Relaxed structures: P42/mnm RuO2(100) on P63/mmc WB2(0001)

6 cells of RuO2(100) on 11 of WB2(0001), with [01-2] along [5-4-10]; the film is strained by +4.5% and −1.2% in the plane and −2.4% along its normal. The learned potential PET-MAD placed the film on the substrate, for up to three pairs of terminations. DFT then relaxed up to 6 Å on each side of the interface, with the rest of the substrate held and the rest of the film rigid, and the same atoms of each slab alone.

The interface (88 B, 72 O, 36 Ru and 44 W atoms), relaxed in r2SCAN+rVV10:
240
Lattice="-1.5029 7.8094 0 -10.5205 -2.6031 0 0 0 40.32" pbc="T T F"
B -10.52 -0.87 6.936
B -7.514 -0.87 6.936
B -4.508 -0.87 6.936
B -9.016 -0.002 6.949
B -6.01 -0.002 6.949
B -3.004 -0.002 6.949
B -9.017 1.734 6.936
B -6.011 1.734 6.936
B -3.005 1.734 6.936
B -10.519 2.602 6.949
B -7.513 2.602 6.949
B -4.507 2.602 6.949
B -1.501 2.602 6.949
B -10.52 4.337 6.936
B -7.514 4.337 6.936
B -4.508 4.337 6.936
B -1.502 4.337 6.936
B -12.021 5.205 6.949
B -9.016 5.205 6.949
B -6.01 5.205 6.949
B -3.004 5.205 6.949
B -3.005 6.94 6.936
W -9.014 -1.734 8.515
W -10.517 0.869 8.515
W -7.511 0.869 8.515
W -4.506 0.869 8.515
W -1.5 0.869 8.515
W -9.014 3.472 8.515
W -6.009 3.472 8.515
W -3.003 3.472 8.515
W -7.511 6.075 8.515
W -4.506 6.075 8.515
W -1.5 6.075 8.515
B -10.52 -0.868 10.103
B -7.514 -0.868 10.103
B -4.508 -0.868 10.103
B -9.017 1.735 10.103
B -6.011 1.735 10.103
B -3.006 1.735 10.103
B -10.52 4.338 10.103
B -7.514 4.338 10.103
B -4.508 4.338 10.103
B -1.503 4.338 10.103
B -3.006 6.941 10.103
B -9.017 -1.738 10.753
B -10.52 0.865 10.753
B -7.515 0.865 10.753
B -4.509 0.865 10.753
B -1.503 0.865 10.753
B -9.017 3.468 10.753
B -6.012 3.468 10.753
B -3.006 3.468 10.753
B -7.515 6.071 10.753
B -4.509 6.071 10.753
B -1.503 6.071 10.753
W -10.52 -0.868 12.314
W -7.515 -0.868 12.314
W -4.509 -0.868 12.314
W -9.018 1.735 12.314
W -6.012 1.735 12.314
W -3.006 1.735 12.314
W -10.521 4.339 12.314
W -7.515 4.339 12.314
W -4.509 4.339 12.314
W -1.503 4.339 12.314
W -3.006 6.942 12.314
B -9.018 -1.735 13.907
B -9.018 0 13.907
B -6.012 0 13.907
B -3.006 0 13.907
B 0 0 13.907
B -10.52 0.868 13.907
B -7.515 0.868 13.907
B -4.509 0.868 13.907
B -1.503 0.868 13.907
B -10.52 2.603 13.907
B -7.515 2.603 13.907
B -4.509 2.603 13.907
B -1.503 2.603 13.907
B -9.018 3.471 13.907
B -6.012 3.471 13.907
B -3.006 3.471 13.907
B -9.018 5.206 13.907
B -6.012 5.206 13.907
B -3.006 5.206 13.907
B -7.515 6.074 13.907
B -4.509 6.074 13.907
B -1.503 6.074 13.907
W -10.518 -0.865 15.524
W -7.515 -0.873 15.5
W -4.509 -0.868 15.475
W -9.022 1.749 15.522
W -6.017 1.729 15.475
W -3.002 1.736 15.476
W -10.525 4.342 15.544
W -7.527 4.333 15.498
W -4.508 4.345 15.472
W -1.488 4.338 15.499
W -3.006 6.963 15.492
B -4.52 0.854 17.033
B -3.001 3.479 17.05
B -9.027 -1.734 17.135
B -10.513 0.88 17.114
B -7.515 0.864 17.125
B -1.508 0.883 17.118
B -6.016 3.462 17.061
B -7.51 6.064 17.111
B -4.513 6.077 17.065
B -1.515 6.09 17.135
B -9.02 3.479 17.162
B -4.501 -0.88 17.697
B -6.002 1.711 17.705
B -3.033 1.746 17.679
B -7.492 4.341 17.741
B -4.513 4.336 17.674
B -1.513 4.349 17.714
B -3.052 6.952 17.73
B -7.49 -0.87 17.754
B -10.533 -0.837 17.76
B -8.997 1.748 17.767
B -10.531 4.364 17.757
W -4.506 0.817 19.18
W -5.962 3.414 19.228
W -3.016 3.485 19.222
W -8.895 -1.603 19.349
W -7.521 0.834 19.28
W -10.502 0.91 19.321
W -1.574 0.902 19.307
W -7.476 6.02 19.292
W -4.535 6.003 19.259
W -1.706 5.981 19.292
W -8.878 3.563 19.4
O -1.586 7.779 20.238
O -10.534 2.825 20.264
O -3.043 1.798 20.37
O -4.511 4.258 20.354
O -4.431 -0.869 20.462
O -6.11 1.73 20.504
Ru -7.35 3.591 21.37
Ru -9.675 -0.165 21.526
Ru -1.292 4.412 21.538
Ru -9.108 5.76 21.511
Ru -3.379 6.696 21.645
Ru -4.368 1.115 21.815
O -7.261 5.223 22.317
O -7.917 -0.379 22.4
O -1.76 6.203 22.431
O -2.66 0.569 22.522
O -10.136 1.54 22.518
O -4.821 2.794 22.491
O -10.578 -1.292 22.804
O -2.297 3.428 22.803
O -9.786 4.441 22.826
O -4.519 5.672 22.774
O -7.553 2.33 22.856
O -5.345 0.063 22.975
Ru -1.718 1.776 23.746
Ru -9.239 2.729 23.736
Ru -3.986 3.937 23.695
Ru -11.47 4.85 23.744
Ru -6.263 6.152 23.733
Ru -7.013 0.576 23.798
O -6.47 -1.192 24.626
O -1.157 0.066 24.637
O -3.421 2.255 24.636
O -10.937 3.141 24.643
O -5.71 4.418 24.566
O -8.708 1.023 24.66
O -9.086 -1.833 25.023
O -3.826 -0.578 25.039
O -0.815 2.917 25.022
O -8.326 3.813 25.033
O -3.076 5.077 25.014
O -6.067 1.631 25.068
Ru -9.638 -0.132 25.913
Ru -4.364 1.161 25.922
Ru -6.617 3.348 25.915
Ru -1.367 4.635 25.912
Ru -8.883 5.508 25.919
Ru -3.62 6.786 25.913
O -7.92 -0.584 26.785
O -2.66 0.718 26.785
O -10.175 1.586 26.785
O -4.914 2.887 26.785
O -7.169 5.056 26.785
O -1.908 6.358 26.785
O -10.552 -1.233 27.215
O -5.292 0.069 27.215
O -7.546 2.238 27.215
O -2.286 3.539 27.215
O -9.801 4.407 27.215
O -4.541 5.709 27.215
Ru -6.995 0.51 28.092
Ru -1.735 1.811 28.092
Ru -9.249 2.679 28.092
Ru -3.989 3.981 28.092
Ru -11.504 4.848 28.092
Ru -6.243 6.15 28.092
O -6.448 -1.207 28.963
O -1.188 0.094 28.963
O -8.702 0.962 28.963
O -3.442 2.264 28.963
O -10.957 3.131 28.963
O -5.696 4.433 28.963
O -9.082 -1.855 29.405
O -3.821 -0.553 29.405
O -6.076 1.616 29.405
O -0.815 2.917 29.405
O -8.33 3.785 29.405
O -3.07 5.087 29.405
Ru -9.624 -0.134 30.276
Ru -4.364 1.168 30.276
Ru -6.618 3.337 30.276
Ru -1.358 4.639 30.276
Ru -8.873 5.506 30.276
Ru -3.612 6.808 30.276
O -7.92 -0.591 31.162
O -2.66 0.711 31.162
O -10.175 1.578 31.162
O -4.915 2.88 31.162
O -7.169 5.049 31.162
O -1.909 6.351 31.162
O -10.522 -1.207 31.622
O -5.262 0.095 31.622
O -7.516 2.264 31.622
O -2.256 3.566 31.622
O -9.771 4.434 31.622
O -4.511 5.735 31.622
Ru -7.047 0.451 32.464
Ru -1.787 1.752 32.464
Ru -9.302 2.62 32.464
Ru -4.042 3.922 32.464
Ru -11.556 4.789 32.464
Ru -6.296 6.091 32.464
O -6.3 -1.033 33.398
O -1.04 0.269 33.398
O -8.555 1.136 33.398
O -3.294 2.438 33.398
O -10.809 3.306 33.398
O -5.549 4.607 33.398

The strained slab of P42/mnm RuO2(100) alone (72 O and 36 Ru atoms), relaxed in r2SCAN+rVV10:
108
Lattice="-1.5029 7.8094 0 -10.5205 -2.6031 0 0 0 25.92" pbc="T T F"
O -9.155 -1.871 6.569
O -3.895 -0.569 6.569
O -6.15 1.6 6.569
O -0.889 2.902 6.569
O -8.404 3.769 6.569
O -3.144 5.071 6.569
Ru -9.913 -0.392 7.514
Ru -4.653 0.91 7.514
Ru -6.907 3.079 7.514
Ru -1.647 4.381 7.514
Ru -9.162 5.248 7.514
Ru -3.901 6.55 7.514
O -8.128 -0.732 8.347
O -2.868 0.569 8.347
O -10.383 1.437 8.347
O -5.122 2.739 8.347
O -7.377 4.908 8.346
O -2.117 6.21 8.347
O -5.52 -0.134 8.818
O -0.26 1.168 8.818
O -7.774 2.035 8.818
O -2.514 3.337 8.818
O -10.029 4.205 8.818
O -4.768 5.506 8.818
Ru -7.229 0.322 9.692
Ru -1.969 1.624 9.692
Ru -9.483 2.491 9.692
Ru -4.223 3.793 9.692
Ru -11.738 4.661 9.692
Ru -6.477 5.962 9.692
O -6.689 -1.404 10.565
O -1.429 -0.103 10.565
O -8.944 0.765 10.565
O -3.683 2.067 10.565
O -11.198 2.934 10.565
O -5.938 4.236 10.565
O -9.322 -2.057 11.001
O -4.061 -0.756 11.001
O -6.316 1.414 11.001
O -1.056 2.715 11.001
O -8.57 3.583 11.001
O -3.31 4.885 11.001
Ru -9.868 -0.34 11.878
Ru -4.608 0.961 11.878
Ru -6.863 3.131 11.878
Ru -1.602 4.432 11.878
Ru -9.117 5.3 11.878
Ru -3.857 6.601 11.878
O -8.154 -0.787 12.742
O -2.894 0.515 12.742
O -10.409 1.383 12.742
O -5.148 2.684 12.742
O -7.403 4.853 12.742
O -2.143 6.155 12.742
O -5.526 -0.134 13.173
O -0.266 1.167 13.173
O -7.781 2.035 13.173
O -2.52 3.337 13.173
O -10.035 4.204 13.173
O -4.775 5.506 13.173
Ru -7.229 0.307 14.049
Ru -1.969 1.608 14.049
Ru -9.483 2.476 14.049
Ru -4.223 3.778 14.049
Ru -11.738 4.645 14.049
Ru -6.478 5.947 14.049
O -6.682 -1.41 14.92
O -1.422 -0.109 14.92
O -8.936 0.759 14.92
O -3.676 2.06 14.92
O -11.191 2.928 14.92
O -5.93 4.23 14.92
O -9.316 -2.058 15.362
O -4.055 -0.756 15.362
O -6.31 1.413 15.362
O -1.05 2.714 15.362
O -8.564 3.582 15.362
O -3.304 4.884 15.362
Ru -9.858 -0.337 16.234
Ru -4.598 0.965 16.234
Ru -6.853 3.134 16.234
Ru -1.592 4.436 16.234
Ru -9.107 5.303 16.234
Ru -3.847 6.605 16.234
O -8.155 -0.794 17.12
O -2.894 0.508 17.12
O -10.409 1.375 17.12
O -5.149 2.677 17.12
O -7.403 4.846 17.12
O -2.143 6.148 17.12
O -5.496 -0.108 17.579
O -0.236 1.193 17.579
O -7.751 2.061 17.579
O -2.49 3.363 17.579
O -10.005 4.231 17.579
O -4.745 5.532 17.579
Ru -7.282 0.248 18.422
Ru -2.021 1.549 18.422
Ru -9.536 2.417 18.422
Ru -4.276 3.719 18.422
Ru -11.79 4.586 18.422
Ru -6.53 5.888 18.422
O -6.534 -1.236 19.356
O -1.274 0.066 19.356
O -8.789 0.933 19.356
O -3.528 2.235 19.356
O -11.043 3.103 19.356
O -5.783 4.404 19.356
